Relaxed structures from a DFT study of gaseous B2Br4; name: diboron tetrabromide

They can include metastable forms and fragments. An ion may have rearranged or come apart. Learned potentials proposed many of the starting structures.

The neutral form of the molecule with SMILES BrB(Br)B(Br)Br (2 B and 4 Br atoms, singlet), relaxed in ωB97X-D3(BJ):
6
pbc="F F F"
Br 0.242 -1.328 -2.012
B 0.508 -0.023 -0.663
Br 1.921 1.232 -0.811
B -0.508 0.022 0.664
Br -0.066 -0.957 2.225
Br -2.097 1.054 0.597

The cation of the molecule with SMILES BrB(Br)B(Br)Br (2 B and 4 Br atoms, charge +1, doublet), relaxed in ωB97X-D3(BJ):
6
pbc="F F F"
Br -1.578 -1.147 -1.28
B -0.919 -0.06 0.043
Br -1.592 0.942 1.423
B 0.92 0.059 -0.042
Br 1.722 -1.239 0.976
Br 1.448 1.445 -1.122

The anion of the molecule with SMILES BrB(Br)B(Br)Br (2 B and 4 Br atoms, charge -1, doublet), relaxed in ωB97X-D3(BJ):
6
pbc="F F F"
Br 1.291 -1.648 -1.351
B 0.515 -0.004 -0.611
Br 1.123 1.631 -1.511
B -0.516 0.004 0.611
Br -1.122 -1.632 1.511
Br -1.29 1.648 1.351

The neutral form of the molecule with SMILES Br[B]B(Br)Br (2 B and 3 Br atoms, doublet), relaxed in ωB97X-D3(BJ):
5
pbc="F F F"
Br 2.759 -0.291 0.151
B 0.951 -0.096 0.052
B -0.613 0.066 -0.034
Br -1.37 1.807 -0.288
Br -1.727 -1.486 0.12

The cation of the molecule with SMILES Br[B]B(Br)Br (2 B and 3 Br atoms, charge +1, singlet), relaxed in ωB97X-D3(BJ):
5
pbc="F F F"
Br 2.657 -0.648 0.024
B 0.955 -0.227 0.007
B -0.678 0.168 -0.007
Br -1.089 1.95 -0.341
Br -1.846 -1.243 0.317

The anion of the molecule with SMILES Br[B]B(Br)Br (2 B and 3 Br atoms, charge -1, singlet), relaxed in ωB97X-D3(BJ):
5
pbc="F F F"
Br 2.728 -0.194 0.767
B 0.914 -0.062 0.264
B -0.534 0.038 -0.149
Br -1.374 1.764 -0.672
Br -1.734 -1.546 -0.21
